Relaxed surfaces of KNa2 (Fd-3m)

Miller indices refer to the conventional cell with roughly a = 10.4 Å. A slab's termination, or an adsorbate's site, needn't be the most stable one. Unless it was free, the lattice is the bulk crystal's, which may come from another functional.

A (111) slab (4 K and 8 Na atoms), relaxed in RPBE with the first 6 atoms held:
12
Lattice="7.6064 0 0 -3.8032 6.5874 0 0 0 25.6523" pbc="T T F"
Na 0 2.196 11.662
Na 3.803 2.196 11.662
Na 1.902 5.489 11.662
K -1.902 5.489 13.991
Na 5.705 1.098 14.767
K 1.902 3.294 15.543
K 5.705 1.098 7.847
Na 1.902 3.294 8.593
K -1.902 5.489 9.37
Na -1.902 3.328 17.754
Na -3.774 6.57 17.754
Na -0.029 6.57 17.754

A (111) slab with CO2H added as an adsorbate (1 C, 1 H, 4 K, 8 Na and 2 O atoms), relaxed in RPBE with the first 9 atoms held:
16
Lattice="7.6064 0 0 -3.8032 6.5874 0 0 0 25.6523" pbc="T T F"
Na -1.902 3.328 6.649
Na -3.774 6.57 6.649
Na -0.029 6.57 6.649
K 1.902 3.294 8.859
Na 5.705 1.098 9.635
K -1.902 5.489 10.412
Na 0 2.196 12.741
Na 3.803 2.196 12.741
Na 1.902 5.489 12.741
K -1.91 5.438 15.067
Na 2.027 3.423 15.762
K 5.829 1.251 16.965
C 3.739 4.325 17.468
O 4.799 3.738 17.754
O 3.568 5.574 18.161
H 4.336 5.658 18.78

A (111) slab with CO2H added as an adsorbate (1 C, 1 H, 4 K, 8 Na and 2 O atoms), relaxed in RPBE with the first 7 atoms held:
16
Lattice="7.6064 0 0 -3.8032 6.5874 0 0 0 25.6523" pbc="T T F"
K 5.705 1.098 6.597
Na 1.902 3.294 7.343
K -1.902 5.489 8.12
Na 0 2.196 10.412
Na 3.803 2.196 10.412
Na 1.902 5.489 10.412
K -1.902 5.489 12.741
Na 5.816 1.123 13.543
K 2.012 3.182 14.463
Na -0.021 6.543 16.332
Na -1.292 3.132 16.64
Na 3.709 5.991 16.714
O 0.806 4.29 16.845
C 1.737 4.516 17.672
O 1.511 3.829 18.871
H 2.266 4.05 19.443

A (111) slab (4 K and 8 Na atoms), relaxed in RPBE with the first 9 atoms held:
12
Lattice="7.6064 0 0 -3.8032 6.5874 0 0 0 25.6523" pbc="T T F"
Na -1.902 3.328 6.649
Na -3.774 6.57 6.649
Na -0.029 6.57 6.649
K 1.902 3.294 8.859
Na 5.705 1.098 9.635
K -1.902 5.489 10.412
Na 0 2.196 12.741
Na 3.803 2.196 12.741
Na 1.902 5.489 12.741
K -1.9 5.491 15.083
Na 1.904 3.296 15.808
K 5.706 1.1 16.581

A (311) slab (12 K and 24 Na atoms), relaxed in RPBE:
36
Lattice="13.1747 0 0 4.3916 14.5652 0 0 0 25.2902" pbc="T T F"
Na 7.691 7.612 8.043
K 12.135 2.3 9.019
K 14.328 9.586 9.032
Na 10.972 6.616 9.434
Na 3.293 2.938 9.533
Na 4.374 6.631 9.482
Na 5.468 10.26 9.482
Na 6.611 13.939 9.541
Na 13.143 13.913 9.492
K 7.642 3.641 9.758
K 9.843 10.956 9.753
Na 14.268 5.637 11.042
Na 16.463 12.899 11.057
K 5.521 0.325 12.242
K 7.726 7.604 12.244
Na 9.881 0.993 12.645
Na 4.392 4.648 12.643
Na 10.995 4.637 12.633
Na 12.077 8.276 12.645
Na 6.587 11.903 12.647
Na 13.159 11.914 12.657
K 1.066 1.661 13.048
K 3.253 8.947 13.046
Na 7.69 3.652 14.233
Na 9.885 10.914 14.249
K 14.311 5.595 15.538
K 16.512 12.91 15.532
Na 4.368 2.612 15.749
Na 11.011 2.638 15.798
Na 5.51 6.291 15.808
Na 6.605 9.92 15.808
Na 7.686 13.614 15.758
Na 13.181 9.935 15.857
K 9.825 6.966 16.258
K 12.019 14.252 16.271
Na 3.288 8.94 17.247

A (311) slab with CO added as an adsorbate (1 C, 12 K, 24 Na and 1 O atoms), relaxed in RPBE with the first 23 atoms held:
38
Lattice="13.1747 0 0 4.3916 14.5652 0 0 0 25.2902" pbc="T T F"
Na 7.691 7.612 6.793
K 12.135 2.3 7.769
K 14.328 9.586 7.782
Na 4.374 6.631 8.232
Na 10.972 6.616 8.184
Na 5.468 10.26 8.232
Na 13.143 13.913 8.242
Na 3.293 2.938 8.283
Na 6.611 13.939 8.291
K 7.642 3.641 8.508
K 9.843 10.956 8.503
Na 14.268 5.637 9.792
Na 16.463 12.899 9.807
K 5.521 0.325 10.992
K 7.726 7.604 10.994
Na 9.881 0.993 11.395
Na 4.392 4.648 11.393
Na 10.995 4.637 11.383
Na 12.077 8.276 11.395
Na 6.587 11.903 11.397
Na 13.159 11.914 11.407
K 1.066 1.661 11.798
K 3.253 8.947 11.796
Na 7.684 3.661 12.969
Na 9.87 10.934 13.016
K 14.309 5.605 14.246
K 16.475 12.915 14.224
Na 4.367 2.613 14.52
Na 10.969 2.68 14.538
Na 5.507 6.298 14.532
Na 6.581 9.916 14.512
Na 7.684 13.643 14.497
Na 13.157 9.92 14.612
K 9.788 6.962 15.021
K 11.992 14.276 14.998
Na 3.277 8.968 15.957
C 15.106 12.787 17.014
O 14.758 12.767 18.115

A (311) slab with CO added as an adsorbate (1 C, 12 K, 24 Na and 1 O atoms), relaxed in RPBE with the first 23 atoms held:
38
Lattice="13.1747 0 0 4.3916 14.5652 0 0 0 25.2902" pbc="T T F"
Na 7.691 7.612 6.793
K 12.135 2.3 7.769
K 14.328 9.586 7.782
Na 4.374 6.631 8.232
Na 10.972 6.616 8.184
Na 5.468 10.26 8.232
Na 13.143 13.913 8.242
Na 3.293 2.938 8.283
Na 6.611 13.939 8.291
K 7.642 3.641 8.508
K 9.843 10.956 8.503
Na 14.268 5.637 9.792
Na 16.463 12.899 9.807
K 5.521 0.325 10.992
K 7.726 7.604 10.994
Na 9.881 0.993 11.395
Na 4.392 4.648 11.393
Na 10.995 4.637 11.383
Na 12.077 8.276 11.395
Na 6.587 11.903 11.397
Na 13.159 11.914 11.407
K 1.066 1.661 11.798
K 3.253 8.947 11.796
Na 9.864 10.934 12.994
Na 7.684 3.654 13.067
K 14.296 5.614 14.245
K 16.504 12.915 14.231
Na 4.317 2.588 14.465
Na 11.029 2.632 14.512
Na 5.48 6.322 14.509
Na 6.579 9.915 14.529
Na 7.677 13.616 14.525
Na 13.161 9.937 14.614
K 9.808 6.989 14.997
K 11.975 14.252 14.976
C 7.609 3.78 15.753
Na 3.255 8.956 15.96
O 7.59 3.77 16.918

A (311) slab with CO added as an adsorbate (1 C, 12 K, 24 Na and 1 O atoms), relaxed in RPBE with the first 23 atoms held:
38
Lattice="13.1747 0 0 4.3916 14.5652 0 0 0 25.2902" pbc="T T F"
Na 7.691 7.612 6.793
K 12.135 2.3 7.769
K 14.328 9.586 7.782
Na 4.374 6.631 8.232
Na 10.972 6.616 8.184
Na 5.468 10.26 8.232
Na 13.143 13.913 8.242
Na 3.293 2.938 8.283
Na 6.611 13.939 8.291
K 7.642 3.641 8.508
K 9.843 10.956 8.503
Na 14.268 5.637 9.792
Na 16.463 12.899 9.807
K 5.521 0.325 10.992
K 7.726 7.604 10.994
Na 9.881 0.993 11.395
Na 4.392 4.648 11.393
Na 10.995 4.637 11.383
Na 12.077 8.276 11.395
Na 6.587 11.903 11.397
Na 13.159 11.914 11.407
K 1.066 1.661 11.798
K 3.253 8.947 11.796
Na 7.679 3.663 12.976
Na 9.868 10.886 12.975
K 14.304 5.619 14.208
K 16.507 12.917 14.181
Na 4.383 2.595 14.433
Na 10.943 2.705 14.449
Na 7.705 13.612 14.42
Na 6.562 9.912 14.507
Na 5.485 6.298 14.561
Na 13.169 9.95 14.617
K 9.79 6.978 15.027
K 11.981 14.25 14.978
C 0.958 1.63 15.112
Na 3.258 8.97 15.963
O 0.909 1.644 16.278

A (311) slab with CO2H added as an adsorbate (1 C, 1 H, 12 K, 24 Na and 2 O atoms), relaxed in RPBE with the first 23 atoms held:
40
Lattice="13.1747 0 0 4.3916 14.5652 0 0 0 25.2902" pbc="T T F"
Na 7.691 7.612 6.793
K 12.135 2.3 7.769
K 14.328 9.586 7.782
Na 4.374 6.631 8.232
Na 10.972 6.616 8.184
Na 5.468 10.26 8.232
Na 13.143 13.913 8.242
Na 3.293 2.938 8.283
Na 6.611 13.939 8.291
K 7.642 3.641 8.508
K 9.843 10.956 8.503
Na 14.268 5.637 9.792
Na 16.463 12.899 9.807
K 5.521 0.325 10.992
K 7.726 7.604 10.994
Na 9.881 0.993 11.395
Na 4.392 4.648 11.393
Na 10.995 4.637 11.383
Na 12.077 8.276 11.395
Na 6.587 11.903 11.397
Na 13.159 11.914 11.407
K 1.066 1.661 11.798
K 3.253 8.947 11.796
Na 9.84 10.915 12.903
Na 7.652 3.686 13.017
K 14.303 5.661 14.258
K 16.628 12.961 14.304
Na 4.37 2.611 14.523
Na 10.98 2.703 14.507
Na 6.665 9.875 14.48
Na 7.744 13.623 14.486
Na 5.377 6.397 14.613
Na 12.99 10.018 14.671
K 9.755 6.924 15.013
K 12.023 14.148 15.144
Na 3.29 9.277 16.022
C 14.274 11.575 16.303
O 15.493 11.405 16.544
O 13.731 12.715 16.949
H 14.447 13.091 17.52

A (311) slab with CO2H added as an adsorbate (1 C, 1 H, 12 K, 24 Na and 2 O atoms), relaxed in RPBE with the first 23 atoms held:
40
Lattice="13.1747 0 0 4.3916 14.5652 0 0 0 25.2902" pbc="T T F"
Na 7.691 7.612 6.793
K 12.135 2.3 7.769
K 14.328 9.586 7.782
Na 4.374 6.631 8.232
Na 10.972 6.616 8.184
Na 5.468 10.26 8.232
Na 13.143 13.913 8.242
Na 3.293 2.938 8.283
Na 6.611 13.939 8.291
K 7.642 3.641 8.508
K 9.843 10.956 8.503
Na 14.268 5.637 9.792
Na 16.463 12.899 9.807
K 5.521 0.325 10.992
K 7.726 7.604 10.994
Na 9.881 0.993 11.395
Na 4.392 4.648 11.393
Na 10.995 4.637 11.383
Na 12.077 8.276 11.395
Na 6.587 11.903 11.397
Na 13.159 11.914 11.407
K 1.066 1.661 11.798
K 3.253 8.947 11.796
Na 7.704 3.706 13.01
Na 9.812 10.912 13.012
K 16.53 12.921 14.225
K 14.191 5.514 14.277
Na 10.936 2.527 14.5
Na 4.379 2.642 14.523
Na 7.667 13.648 14.521
Na 5.529 6.331 14.552
Na 6.465 9.912 14.598
Na 13.136 9.999 14.599
K 11.957 14.312 14.964
K 10.063 6.946 15.187
Na 3.192 8.904 16.131
O 12.621 7.023 16.325
C 13.335 8.045 16.302
O 14.379 8.035 17.29
H 14.261 7.218 17.835

A (311) slab with CO2H added as an adsorbate (1 C, 1 H, 12 K, 24 Na and 2 O atoms), relaxed in RPBE with the first 23 atoms held:
40
Lattice="13.1747 0 0 4.3916 14.5652 0 0 0 25.2902" pbc="T T F"
Na 7.691 7.612 6.793
K 12.135 2.3 7.769
K 14.328 9.586 7.782
Na 4.374 6.631 8.232
Na 10.972 6.616 8.184
Na 5.468 10.26 8.232
Na 13.143 13.913 8.242
Na 3.293 2.938 8.283
Na 6.611 13.939 8.291
K 7.642 3.641 8.508
K 9.843 10.956 8.503
Na 14.268 5.637 9.792
Na 16.463 12.899 9.807
K 5.521 0.325 10.992
K 7.726 7.604 10.994
Na 9.881 0.993 11.395
Na 4.392 4.648 11.393
Na 10.995 4.637 11.383
Na 12.077 8.276 11.395
Na 6.587 11.903 11.397
Na 13.159 11.914 11.407
K 1.066 1.661 11.798
K 3.253 8.947 11.796
Na 9.83 10.894 12.943
Na 7.646 3.689 13.024
K 14.287 5.61 14.252
K 16.649 13.021 14.271
Na 4.403 2.599 14.531
Na 10.953 2.726 14.516
Na 6.579 9.895 14.518
Na 7.784 13.621 14.488
Na 5.322 6.422 14.633
Na 12.991 9.887 14.603
K 9.722 6.932 15.021
K 12.132 14.012 15.227
Na 3.122 9.353 16.039
O 14.516 11.003 16.032
C 14.319 12.173 16.441
O 15.525 12.666 17.058
H 15.294 13.547 17.404
